Relaxed structures from a DFT study of the reaction O-Ru(C5H5)(CO)2* + H2O → O-Ru(OH)(CO)2* + CpH (co-reactant's ligand exchange; following O-H* + RuCpEt(CO)2 → O-Ru(C5H5)(CO)2* + C2H6; the grafted Ru is bonded to one O of the surface) on α-cristobalite SiO2(101) with 4.9 single silanols per nm²

They can include metastable forms and reference structures, such as a clean host or a free molecule. Learned potentials proposed many of the starting structures, and made any amorphous part.

A slab (C7H20O66RuSi32), relaxed in r2SCAN+rVV10 with the first 40 atoms held:
126
Lattice="12.8567 0 0 -2.0524 12.6918 0 0 0 25" pbc="T T F"
H 7.08 2.814 6
H 3.353 5.987 6
H -0.375 9.16 6
H 8.755 12.333 6
H 1.73 0.184 6.474
H 10.859 3.357 6.474
H 7.132 6.53 6.474
H 3.405 9.703 6.474
O 5.86 1.102 7.332
O 2.133 4.275 7.332
O 11.262 7.448 7.332
O 7.535 10.621 7.332
Si 6.589 2.542 7.355
Si 2.862 5.715 7.355
Si -0.866 8.888 7.355
Si 8.264 12.061 7.355
Si 2.254 0.295 7.843
O 9.267 0.518 7.774
Si 11.383 3.467 7.843
O 5.539 3.691 7.774
Si 7.656 6.64 7.843
O 1.812 6.864 7.774
Si 3.929 9.813 7.843
O 10.941 10.037 7.774
O 0 2.816 7.898
O 9.129 5.989 7.898
O 5.402 9.162 7.898
O 1.675 12.335 7.898
Si 5.232 0.017 8.345
O 2.383 1.84 8.29
Si 1.505 3.19 8.345
O 11.512 5.013 8.29
Si 10.634 6.363 8.345
O 7.785 8.186 8.29
Si 6.907 9.536 8.345
O 4.058 11.358 8.29
O 7.806 2.577 8.414
O 4.078 5.75 8.414
O 0.351 8.923 8.414
O 9.481 12.096 8.414
Si 10.776 11.239 8.839
Si 9.107 1.719 8.851
O 10.407 2.677 8.863
Si 5.375 4.89 8.859
O 6.68 5.843 8.865
Si 1.65 8.07 8.859
O 2.958 9.016 8.862
O -0.776 12.191 8.866
O 5.303 0.642 9.826
O 1.537 3.83 9.827
O 10.637 6.992 9.833
O 6.932 10.158 9.831
O 8.944 1.131 10.347
O 10.529 10.643 10.316
O 5.163 4.328 10.362
O 1.444 7.555 10.377
O 0.066 2.17 11.223
O 1.795 11.637 11.199
Si 4.625 0.359 11.258
Si 0.878 3.573 11.271
O 9.182 5.355 11.283
Si 9.982 6.761 11.288
O 5.506 8.485 11.283
Si 6.289 9.903 11.283
O 3.592 1.568 11.546
O -0.119 4.787 11.634
O 8.985 7.979 11.644
O 5.26 11.104 11.619
Si 11.086 10.849 11.813
Si 9.413 1.362 11.88
Si 5.632 4.489 11.907
Si 1.924 7.748 11.915
O -0.312 10.198 11.964
O 7.114 3.884 12.106
O 3.393 7.113 12.106
O 10.882 0.749 12.163
O 9.516 2.929 12.239
O -1.64 12.419 12.184
Si 12.44 1.103 12.346
O 5.72 6.042 12.341
O 5.77 0.379 12.406
O 2.031 3.526 12.405
Si 8.649 4.286 12.386
O 11.158 6.761 12.399
Si 4.941 7.451 12.407
O 2.034 9.292 12.391
O 7.454 9.942 12.403
Si 1.187 10.685 12.377
Si 3.35 2.64 12.732
Si 5.064 12.24 12.75
O 8.357 0.584 12.825
O 4.606 3.654 12.848
Si -0.369 5.92 12.764
Si 8.792 9.118 12.785
O 10.066 10.116 12.833
O 0.881 6.938 12.854
O 1.244 11.535 13.731
O -0.123 1.719 13.833
O 8.787 4.905 13.878
O 5.239 8.066 13.883
H 3.198 0.844 14.029
H 5.022 8.991 14.049
H 0.82 1.782 14.054
O 3.013 1.803 14.095
H 9.675 5.115 14.188
O -0.691 5.22 14.2
O 4.923 11.42 14.152
H -0.356 4.329 14.339
O 8.687 8.494 14.276
H 7.901 7.972 14.468
H -1.703 11.872 14.622
H 4.925 11.912 14.976
H 11.214 9.233 15.075
O 2.405 8.166 15.358
C 1.864 9.174 15.383
C -1.301 11.394 15.502
Ru 0.915 10.767 15.636
C -1.229 9.995 15.717
C 2.462 11.592 16.254
C -0.686 12.071 16.583
H 1.453 0.448 16.698
O 3.394 12.092 16.706
C -0.553 9.795 16.967
H -0.352 8.841 17.432
C -0.217 11.07 17.502
H 0.276 11.252 18.444

A slab (C7H20O66RuSi32), relaxed in r2SCAN+rVV10 with the first 40 atoms held:
126
Lattice="12.8567 0 0 -2.0524 12.6918 0 0 0 25" pbc="T T F"
H 7.08 2.814 6
H 3.353 5.987 6
H -0.375 9.16 6
H 8.755 12.333 6
H 1.73 0.184 6.474
H 10.859 3.357 6.474
H 7.132 6.53 6.474
H 3.405 9.703 6.474
O 5.86 1.102 7.332
O 2.133 4.275 7.332
O 11.262 7.448 7.332
O 7.535 10.621 7.332
Si 6.589 2.542 7.355
Si 2.862 5.715 7.355
Si -0.866 8.888 7.355
Si 8.264 12.061 7.355
Si 2.254 0.295 7.843
O 9.267 0.518 7.774
Si 11.383 3.467 7.843
O 5.539 3.691 7.774
Si 7.656 6.64 7.843
O 1.812 6.864 7.774
Si 3.929 9.813 7.843
O 10.941 10.037 7.774
O 0 2.816 7.898
O 9.129 5.989 7.898
O 5.402 9.162 7.898
O 1.675 12.335 7.898
Si 5.232 0.017 8.345
O 2.383 1.84 8.29
Si 1.505 3.19 8.345
O 11.512 5.013 8.29
Si 10.634 6.363 8.345
O 7.785 8.186 8.29
Si 6.907 9.536 8.345
O 4.058 11.358 8.29
O 7.806 2.577 8.414
O 4.078 5.75 8.414
O 0.351 8.923 8.414
O 9.481 12.096 8.414
Si 10.775 11.237 8.843
Si 9.107 1.72 8.854
O 10.408 2.677 8.862
Si 5.376 4.891 8.859
O 6.681 5.844 8.864
Si 1.651 8.07 8.861
O 2.958 9.016 8.862
O -0.777 12.19 8.867
O 5.289 0.639 9.827
O 1.521 3.82 9.832
O 10.666 6.998 9.825
O 6.931 10.167 9.828
O 10.514 10.637 10.318
O 8.937 1.157 10.36
O 5.171 4.337 10.366
O 1.453 7.56 10.384
O 9.182 5.327 11.212
Si 9.971 6.741 11.25
O 5.48 8.488 11.235
O 1.727 11.669 11.193
Si 4.596 0.372 11.256
O 0.049 2.167 11.251
Si 0.86 3.572 11.277
Si 6.253 9.914 11.264
O 3.586 1.606 11.533
O -0.136 4.795 11.629
O 8.947 7.945 11.573
O 5.236 11.118 11.597
Si 11.032 10.831 11.833
Si 9.372 1.367 11.907
Si 5.615 4.522 11.915
Si 1.895 7.783 11.931
O -0.359 10.203 12.006
O 10.845 0.771 12.198
O 7.103 3.946 12.153
O 3.364 7.165 12.177
O -1.712 12.398 12.215
O 9.476 2.934 12.293
O 5.697 6.082 12.33
O 5.732 0.374 12.406
Si 12.406 1.105 12.375
O 2.013 3.546 12.411
Si 8.65 4.316 12.371
O 11.114 6.756 12.396
Si 4.92 7.495 12.397
O 1.992 9.329 12.386
O 7.413 9.922 12.396
Si 1.14 10.72 12.388
Si 3.338 2.661 12.731
Si 8.732 9.055 12.733
O 8.308 0.582 12.827
Si -0.398 5.93 12.754
O 10.003 10.056 12.825
Si 5.019 12.228 12.768
O 4.585 3.69 12.851
O 0.839 6.961 12.851
O 1.219 11.577 13.733
O 8.882 5.052 13.814
O 5.163 8.229 13.837
O -0.135 1.718 13.857
H 3.202 0.86 14.031
H 0.811 1.773 14.07
O 3.002 1.818 14.087
H 9.785 4.997 14.158
O -0.742 5.228 14.187
H 8.647 7.357 14.185
H 6.071 8.224 14.167
O 8.455 8.304 14.154
H 4.84 10.527 14.187
O 4.868 11.491 14.201
H -0.317 4.386 14.381
H -1.729 11.865 14.655
H 11.291 9.212 15.009
O 2.494 8.265 15.388
C 1.935 9.265 15.41
C -1.317 11.369 15.52
Ru 0.913 10.809 15.646
C -1.192 9.964 15.685
C 2.402 11.744 16.304
C -0.738 12.026 16.629
H 1.362 0.401 16.783
O 3.244 12.312 16.83
C -0.521 9.745 16.933
H -0.286 8.784 17.365
C -0.233 11.011 17.515
H 0.247 11.178 18.466

A slab (C7H20O66RuSi32), relaxed in r2SCAN+rVV10 with the first 40 atoms held:
126
Lattice="12.8567 0 0 -2.0524 12.6918 0 0 0 25" pbc="T T F"
H 7.08 2.814 6
H 3.353 5.987 6
H -0.375 9.16 6
H 8.755 12.333 6
H 1.73 0.184 6.474
H 10.859 3.357 6.474
H 7.132 6.53 6.474
H 3.405 9.703 6.474
O 5.86 1.102 7.332
O 2.133 4.275 7.332
O 11.262 7.448 7.332
O 7.535 10.621 7.332
Si 6.589 2.542 7.355
Si 2.862 5.715 7.355
Si -0.866 8.888 7.355
Si 8.264 12.061 7.355
Si 2.254 0.295 7.843
O 9.267 0.518 7.774
Si 11.383 3.467 7.843
O 5.539 3.691 7.774
Si 7.656 6.64 7.843
O 1.812 6.864 7.774
Si 3.929 9.813 7.843
O 10.941 10.037 7.774
O 0 2.816 7.898
O 9.129 5.989 7.898
O 5.402 9.162 7.898
O 1.675 12.335 7.898
Si 5.232 0.017 8.345
O 2.383 1.84 8.29
Si 1.505 3.19 8.345
O 11.512 5.013 8.29
Si 10.634 6.363 8.345
O 7.785 8.186 8.29
Si 6.907 9.536 8.345
O 4.058 11.358 8.29
O 7.806 2.577 8.414
O 4.078 5.75 8.414
O 0.351 8.923 8.414
O 9.481 12.096 8.414
Si 9.1 1.72 8.848
O 10.409 2.67 8.865
Si 5.378 4.891 8.856
O 6.681 5.847 8.864
Si 1.649 8.069 8.856
O 2.958 9.013 8.865
Si 10.775 11.241 8.852
O -0.772 12.186 8.866
O 5.3 0.628 9.829
O 1.56 3.797 9.839
O 10.678 6.997 9.827
O 6.933 10.156 9.835
O 8.859 1.155 10.339
O 5.189 4.331 10.36
O 1.434 7.535 10.369
O 10.517 10.712 10.359
O 0.125 2.081 11.219
O 9.257 5.272 11.206
O 1.835 11.596 11.224
Si 4.646 0.334 11.271
Si 0.924 3.491 11.286
Si 10.027 6.695 11.264
O 5.534 8.454 11.266
Si 6.296 9.885 11.289
O 3.609 1.536 11.567
O -0.111 4.687 11.627
O 8.994 7.878 11.63
O 5.27 11.071 11.657
Si 9.388 1.322 11.856
Si 5.663 4.493 11.901
Si 1.912 7.705 11.906
Si 11.054 10.851 11.877
O 10.86 0.677 11.973
O -0.327 10.224 11.968
O 7.155 3.914 12.111
O 3.394 7.101 12.094
Si 12.374 1.086 12.344
O 9.531 2.878 12.282
O 5.746 6.05 12.338
O 5.799 0.363 12.404
O 2.068 3.472 12.427
Si 8.704 4.261 12.355
O 11.193 6.696 12.389
Si 4.936 7.444 12.388
O 1.973 9.235 12.419
O 7.475 9.883 12.401
Si 1.184 10.667 12.396
O -1.712 12.385 12.396
O 8.379 0.541 12.839
Si 3.407 2.611 12.764
O 4.64 3.662 12.832
Si -0.35 5.818 12.753
O 0.904 6.837 12.841
Si 8.785 9.014 12.763
Si 5.072 12.214 12.797
O 10.066 10.001 12.85
O 12.462 1.904 13.751
O 8.923 4.989 13.805
O 1.27 11.491 13.756
O 5.059 8.148 13.858
H -0.469 8.678 13.909
H 3.338 0.834 14.054
O 3.233 1.798 14.155
H -0.414 4.176 14.249
H 9.821 4.93 14.16
O -0.681 5.103 14.179
H 8.673 7.346 14.239
H 5.951 8.24 14.213
O 8.518 8.299 14.205
H 4.592 10.638 14.278
O 4.946 11.533 14.261
H -0.048 1.457 14.531
C -0.252 8.885 14.945
H 1.89 8.247 15.162
C 1.005 8.678 15.603
Ru 0.575 10.904 15.639
H 10.67 9.701 15.651
C -0.52 12.389 15.822
C -1.161 9.44 15.865
O 0.763 0.527 16.04
C 2.016 11.818 16.415
C 0.854 9.119 16.945
O 2.873 12.331 16.97
C -0.472 9.618 17.113
H 1.619 9.1 17.706
H -0.897 10 18.027

A slab (C7H20O66RuSi32), relaxed in r2SCAN+rVV10 with the first 40 atoms held:
126
Lattice="12.8567 0 0 -2.0524 12.6918 0 0 0 25" pbc="T T F"
H 7.08 2.814 6
H 3.353 5.987 6
H -0.375 9.16 6
H 8.755 12.333 6
H 1.73 0.184 6.474
H 10.859 3.357 6.474
H 7.132 6.53 6.474
H 3.405 9.703 6.474
O 5.86 1.102 7.332
O 2.133 4.275 7.332
O 11.262 7.448 7.332
O 7.535 10.621 7.332
Si 6.589 2.542 7.355
Si 2.862 5.715 7.355
Si -0.866 8.888 7.355
Si 8.264 12.061 7.355
Si 2.254 0.294 7.843
O 9.266 0.518 7.774
Si 11.383 3.467 7.843
O 5.539 3.691 7.774
Si 7.656 6.64 7.843
O 1.812 6.864 7.774
Si 3.929 9.813 7.843
O 10.942 10.037 7.774
O 0 2.816 7.898
O 9.129 5.989 7.898
O 5.402 9.162 7.898
O 1.675 12.335 7.898
Si 5.232 0.017 8.345
O 2.383 1.84 8.29
Si 1.505 3.19 8.345
O 11.512 5.013 8.29
Si 10.634 6.363 8.345
O 7.785 8.186 8.29
Si 6.907 9.536 8.345
O 4.058 11.358 8.29
O 7.806 2.577 8.414
O 4.078 5.75 8.414
O 0.351 8.923 8.414
O 9.48 12.096 8.414
Si 1.646 8.063 8.846
Si 9.106 1.719 8.852
O 10.407 2.676 8.864
Si 5.378 4.897 8.858
O 6.684 5.846 8.863
O 2.952 9.015 8.865
Si 10.783 11.238 8.852
O -0.777 12.199 8.862
O 5.233 0.648 9.835
O 1.518 3.828 9.825
O 10.63 7.005 9.826
O 6.976 10.163 9.822
O 1.404 7.46 10.322
O 8.924 1.143 10.351
O 5.19 4.378 10.379
O 10.624 10.657 10.352
O 0.003 2.211 11.246
O 5.447 8.553 11.236
Si 6.263 9.951 11.245
Si 4.577 0.423 11.293
Si 0.828 3.606 11.259
O 9.2 5.366 11.295
Si 9.977 6.788 11.281
O 1.699 11.72 11.277
O 5.261 11.194 11.473
O 3.6 1.661 11.644
O -0.169 4.831 11.584
O 8.96 7.998 11.624
Si 1.921 7.68 11.838
Si 9.362 1.357 11.893
Si 5.643 4.603 11.92
Si 11.078 10.905 11.888
O 3.39 7.046 12.011
O 10.834 0.756 12.19
O 7.106 3.972 12.173
O 2.058 9.252 12.167
O -0.325 10.285 12.206
O -1.669 12.482 12.217
O 9.461 2.922 12.274
O 5.76 6.16 12.346
O 5.739 0.39 12.419
Si 12.388 1.148 12.379
O 1.978 3.598 12.393
Si 8.659 4.318 12.412
O 11.154 6.822 12.389
Si 4.892 7.526 12.37
O 7.401 9.957 12.4
Si 1.24 10.627 12.39
Si -0.392 5.947 12.74
Si 5.017 12.196 12.729
O 8.312 0.561 12.834
Si 3.33 2.797 12.77
O 0.89 6.926 12.834
Si 8.753 9.135 12.764
O 9.983 10.18 12.829
O 4.582 3.815 12.854
O 5.03 8.221 13.828
O -0.225 1.796 13.857
O 8.868 4.951 13.897
H 4.939 9.188 13.891
O 1.56 11.196 13.88
O 4.809 11.268 14.018
H 2.504 11.188 14.098
H 0.686 1.759 14.18
O 2.968 2.147 14.215
H 9.783 5.104 14.17
O -0.749 5.219 14.154
O 8.631 8.481 14.244
H -0.348 4.36 14.323
H 8.135 7.66 14.313
H 7.854 11.769 14.292
H 3.636 1.654 14.7
C 7.563 11.922 15.321
H 9.249 1.428 15.38
C 9.23 0.473 15.881
C 6.03 0.374 16.044
Ru 5.353 11.818 15.952
O 5.196 1.162 16.124
H 7.641 9.858 16.139
C 7.407 10.9 16.29
C 4.247 10.484 16.672
C 8.826 0.225 17.236
O 3.624 9.68 17.194
C 6.913 11.523 17.487
H 8.498 0.966 17.947
H 6.705 11.025 18.421

A slab (C7H22O67RuSi32), relaxed in r2SCAN+rVV10 with the first 40 atoms held:
129
Lattice="12.8567 0 0 -2.0524 12.6918 0 0 0 27.5" pbc="T T F"
H 7.08 2.814 6
H 3.353 5.987 6
H -0.375 9.16 6
H 8.755 12.333 6
H 1.73 0.184 6.474
H 10.859 3.357 6.474
H 7.132 6.53 6.474
H 3.405 9.703 6.474
O 5.86 1.102 7.332
O 2.133 4.275 7.332
O 11.262 7.448 7.332
O 7.535 10.621 7.332
Si 6.589 2.542 7.355
Si 2.862 5.715 7.355
Si -0.866 8.888 7.355
Si 8.264 12.061 7.355
Si 2.254 0.295 7.843
O 9.267 0.518 7.773
Si 11.383 3.467 7.843
O 5.539 3.691 7.773
Si 7.656 6.64 7.843
O 1.812 6.864 7.773
Si 3.929 9.813 7.843
O 10.941 10.037 7.773
O 0 2.816 7.898
O 9.129 5.989 7.898
O 5.402 9.162 7.898
O 1.675 12.335 7.898
Si 5.232 0.017 8.345
O 2.383 1.84 8.29
Si 1.505 3.19 8.345
O 11.512 5.013 8.29
Si 10.634 6.363 8.345
O 7.785 8.186 8.29
Si 6.907 9.536 8.345
O 4.058 11.358 8.29
O 7.806 2.577 8.414
O 4.078 5.75 8.414
O 0.351 8.923 8.414
O 9.481 12.096 8.414
Si 9.105 1.722 8.846
Si 5.376 4.886 8.849
Si 10.774 11.24 8.848
O 10.408 2.677 8.862
O 6.676 5.848 8.865
Si 1.653 8.07 8.863
O 2.958 9.017 8.863
O -0.772 12.185 8.867
O 5.289 0.612 9.837
O 1.55 3.823 9.829
O 10.684 7.007 9.821
O 6.886 10.17 9.833
O 8.908 1.158 10.34
O 5.18 4.256 10.322
O 10.502 10.692 10.344
O 1.486 7.558 10.395
O 0.127 2.108 11.207
O 9.192 5.338 11.189
Si 10.001 6.737 11.248
Si 4.629 0.354 11.284
Si 0.903 3.529 11.272
O 5.471 8.534 11.316
Si 6.254 9.959 11.303
O 1.797 11.625 11.279
O 3.589 1.568 11.545
O -0.13 4.726 11.617
O 8.988 7.944 11.586
O 5.265 11.161 11.706
Si 9.409 1.384 11.861
Si 5.659 4.46 11.854
Si 11.04 10.856 11.858
Si 1.914 7.734 11.951
O -0.352 10.205 11.96
O 10.874 0.739 12.062
O 7.149 3.89 12.096
O 9.568 2.953 12.229
O 5.749 6.04 12.167
O 3.395 7.154 12.236
Si 8.687 4.298 12.333
O -1.687 12.4 12.321
O 5.762 0.412 12.429
Si 12.41 1.106 12.351
O 2.05 3.522 12.412
O 11.156 6.721 12.385
Si 4.974 7.428 12.389
O 7.458 9.944 12.385
Si 1.129 10.691 12.435
O 1.953 9.268 12.472
Si 3.379 2.642 12.737
Si -0.381 5.85 12.749
Si 8.754 9.06 12.732
O 8.359 0.663 12.83
O 4.628 3.675 12.82
O 10.038 10.04 12.846
O 0.87 6.873 12.851
Si 5.068 12.315 12.854
O -0.295 1.854 13.793
O 8.89 5.02 13.787
O 1.178 11.465 13.821
O 5.298 7.947 13.905
H -0.766 8.757 13.948
H 3.312 0.878 14.074
O 3.117 1.832 14.12
H 6.229 8.093 14.132
O 8.422 8.31 14.147
H 9.774 4.933 14.167
O -0.72 5.137 14.174
H 8.706 7.39 14.226
H 0.54 1.74 14.263
H -0.446 4.217 14.27
H 2.853 9.644 14.306
O 5.017 11.746 14.343
H 4.402 11.027 14.618
H 4.161 8.982 14.747
C -0.638 8.994 14.992
O 3.505 9.652 15.02
H 10.349 10.103 15.445
H 1.359 8.095 15.472
Ru 0.382 10.937 15.708
C 0.502 8.667 15.787
C -1.554 9.725 15.777
C -0.44 12.583 15.986
O 1.024 0.831 16.287
C 1.947 11.583 16.515
C 0.282 9.213 17.085
C -0.976 9.884 17.083
O 2.859 11.952 17.094
H 0.955 9.137 17.925
H -1.437 10.374 17.926

A slab (C7H22O67RuSi32), relaxed in r2SCAN+rVV10 with the first 40 atoms held:
129
Lattice="12.8567 0 0 -2.0524 12.6918 0 0 0 27.5" pbc="T T F"
H 7.08 2.814 6
H 3.353 5.987 6
H -0.375 9.16 6
H 8.755 12.333 6
H 1.73 0.184 6.474
H 10.859 3.357 6.474
H 7.132 6.53 6.474
H 3.405 9.703 6.474
O 5.86 1.102 7.332
O 2.133 4.275 7.332
O 11.262 7.448 7.332
O 7.535 10.621 7.332
Si 6.589 2.542 7.355
Si 2.862 5.715 7.355
Si -0.866 8.888 7.355
Si 8.264 12.061 7.355
Si 2.254 0.295 7.843
O 9.267 0.518 7.773
Si 11.383 3.467 7.843
O 5.539 3.691 7.773
Si 7.656 6.64 7.843
O 1.812 6.864 7.773
Si 3.929 9.813 7.843
O 10.941 10.037 7.773
O 0 2.816 7.898
O 9.129 5.989 7.898
O 5.402 9.162 7.898
O 1.675 12.335 7.898
Si 5.232 0.017 8.345
O 2.383 1.84 8.29
Si 1.505 3.19 8.345
O 11.512 5.013 8.29
Si 10.634 6.363 8.345
O 7.785 8.186 8.29
Si 6.907 9.536 8.345
O 4.058 11.358 8.29
O 7.806 2.577 8.414
O 4.078 5.75 8.414
O 0.351 8.923 8.414
O 9.481 12.096 8.414
Si 10.777 11.238 8.841
Si 9.107 1.722 8.857
O 10.409 2.677 8.863
Si 5.367 4.891 8.851
O 6.683 5.834 8.869
Si 1.651 8.07 8.854
O 2.959 9.015 8.862
O -0.775 12.191 8.865
O 5.322 0.635 9.827
O 1.547 3.826 9.828
O 10.655 6.963 9.845
O 6.952 10.131 9.845
O 5.068 4.336 10.34
O 10.539 10.642 10.318
O 8.944 1.187 10.376
O 1.443 7.541 10.364
O 0.133 2.102 11.203
O 1.859 11.572 11.178
Si 4.667 0.303 11.26
Si 0.922 3.516 11.275
O 9.243 5.286 11.299
Si 10.04 6.699 11.313
O 5.617 8.399 11.316
Si 6.36 9.838 11.316
O 3.61 1.486 11.567
O -0.1 4.697 11.678
O 9.037 7.895 11.703
O 5.304 11.013 11.665
Si -1.737 10.81 11.814
Si 9.418 1.354 11.917
O 7.1 3.795 11.866
Si 5.612 4.424 11.856
Si 1.981 7.71 11.883
O -0.267 10.173 11.925
O 3.449 7.055 12.002
O 10.903 0.764 12.144
O -1.632 12.374 12.224
Si 12.467 1.073 12.344
Si 8.576 4.24 12.338
O 5.818 0.318 12.399
O 9.476 2.904 12.396
O 2.083 3.472 12.398
O 5.753 5.95 12.385
O 11.229 6.686 12.411
Si 4.978 7.379 12.411
O 2.082 9.244 12.386
O 7.528 9.887 12.43
Si 1.232 10.636 12.361
Si 3.382 2.567 12.744
O 8.394 0.513 12.837
O 4.654 3.566 12.842
Si -0.282 5.869 12.775
O 0.957 6.891 12.832
Si 8.849 9.044 12.841
O 10.131 10.044 12.832
Si 5.099 12.17 12.772
O 1.278 11.49 13.713
O -0.122 1.729 13.819
O 8.503 4.913 13.832
H 7.79 5.558 13.928
O 5.151 7.964 13.906
H 3.211 0.785 14.042
O 3.042 1.746 14.113
H 0.814 1.797 14.064
H 5.108 8.912 14.072
O 4.947 11.378 14.185
H -0.53 4.27 14.326
O -0.452 5.228 14.268
O 8.636 8.433 14.308
H -1.667 11.838 14.617
H 9.293 7.826 14.719
H 4.936 11.877 15.004
H 9.618 5.837 15.113
H 11.262 9.203 15.08
H 11.052 6.267 15.234
O 2.407 8.118 15.381
C 1.887 9.137 15.392
O 10.162 6.542 15.5
C -1.264 11.367 15.499
Ru 0.95 10.74 15.63
C -1.189 9.968 15.721
C 2.495 11.575 16.243
C -0.649 12.047 16.577
H 1.488 0.425 16.69
O 3.42 12.084 16.697
C -0.513 9.772 16.971
H -0.315 8.821 17.439
C -0.178 11.05 17.499
H 0.317 11.237 18.44

A slab (C7H22O67RuSi32), relaxed in r2SCAN+rVV10 with the first 40 atoms held:
129
Lattice="12.8567 0 0 -2.0524 12.6918 0 0 0 27.5" pbc="T T F"
H 7.08 2.814 6
H 3.353 5.987 6
H -0.375 9.16 6
H 8.755 12.333 6
H 1.73 0.184 6.474
H 10.859 3.357 6.474
H 7.132 6.53 6.474
H 3.405 9.703 6.474
O 5.86 1.102 7.332
O 2.133 4.275 7.332
O 11.262 7.448 7.332
O 7.535 10.621 7.332
Si 6.589 2.542 7.355
Si 2.862 5.715 7.355
Si -0.866 8.888 7.355
Si 8.264 12.061 7.355
Si 2.254 0.295 7.843
O 9.267 0.518 7.773
Si 11.383 3.467 7.843
O 5.539 3.691 7.773
Si 7.656 6.64 7.843
O 1.812 6.864 7.773
Si 3.929 9.813 7.843
O 10.941 10.037 7.773
O 0 2.816 7.898
O 9.129 5.989 7.898
O 5.402 9.162 7.898
O 1.675 12.335 7.898
Si 5.232 0.017 8.345
O 2.383 1.84 8.29
Si 1.505 3.19 8.345
O 11.512 5.013 8.29
Si 10.634 6.363 8.345
O 7.785 8.186 8.29
Si 6.907 9.536 8.345
O 4.058 11.358 8.29
O 7.806 2.577 8.414
O 4.078 5.75 8.414
O 0.351 8.923 8.414
O 9.481 12.096 8.414
Si 10.778 11.24 8.839
Si 9.106 1.719 8.852
O 10.407 2.678 8.863
Si 5.37 4.889 8.859
O 6.682 5.838 8.866
Si 1.65 8.07 8.854
O 2.959 9.015 8.864
O -0.775 12.192 8.865
O 5.315 0.642 9.824
O 1.553 3.838 9.822
O 6.95 10.144 9.839
O 10.64 6.954 9.853
O 10.547 10.653 10.321
O 8.944 1.136 10.35
O 5.111 4.328 10.352
O 1.424 7.555 10.368
O 0.094 2.147 11.185
O 1.848 11.599 11.187
Si 4.658 0.331 11.259
Si 0.908 3.544 11.262
Si 10.025 6.744 11.329
O 5.609 8.437 11.327
Si 6.345 9.876 11.308
O 9.21 5.353 11.396
O 3.602 1.516 11.563
O 5.287 11.054 11.643
O -0.103 4.742 11.65
O 9.063 7.978 11.703
Si -1.732 10.856 11.812
Si 9.424 1.35 11.882
Si 5.632 4.448 11.883
Si 1.975 7.73 11.883
O -0.274 10.197 11.948
O 7.109 3.807 11.959
O 3.44 7.079 11.986
O 10.904 0.743 12.132
O -1.601 12.426 12.193
Si 12.457 1.101 12.322
O 9.511 2.908 12.278
O 5.808 0.351 12.399
O 2.056 3.491 12.398
Si 8.597 4.241 12.412
O 5.735 5.986 12.363
O 11.226 6.739 12.426
Si 4.967 7.406 12.411
O 2.071 9.262 12.39
O 7.515 9.953 12.422
Si 1.23 10.659 12.369
Si 3.37 2.6 12.737
O 8.392 0.542 12.828
O 4.631 3.603 12.846
Si -0.29 5.902 12.753
O 0.959 6.905 12.844
Si 8.842 9.127 12.831
O 10.115 10.136 12.844
Si 5.094 12.206 12.758
O 1.291 11.511 13.721
O -0.127 1.762 13.798
O 8.534 4.748 13.935
O 5.092 8.008 13.905
H 3.207 0.817 14.036
H 0.813 1.818 14.032
H 5.078 8.961 14.042
O 3.02 1.775 14.105
O -0.511 5.212 14.232
O 4.946 11.406 14.17
H -0.483 4.247 14.252
H 9.13 5.402 14.331
O 8.632 8.534 14.312
H 9.212 7.832 14.643
H -1.642 11.924 14.593
H 5.004 11.901 14.99
H 11.033 6.007 15.083
H 11.209 9.31 15.144
O 10.208 6.458 15.366
O 2.297 8.104 15.408
C 1.822 9.145 15.406
C -1.249 11.473 15.49
Ru 0.949 10.786 15.637
C -1.217 10.083 15.76
H 10.023 6.161 16.26
C 2.523 11.56 16.251
C -0.606 12.173 16.54
H 1.57 0.55 16.611
O 3.457 12.034 16.724
C -0.536 9.91 17.012
H -0.358 8.97 17.512
C -0.161 11.195 17.495
H 0.347 11.398 18.424
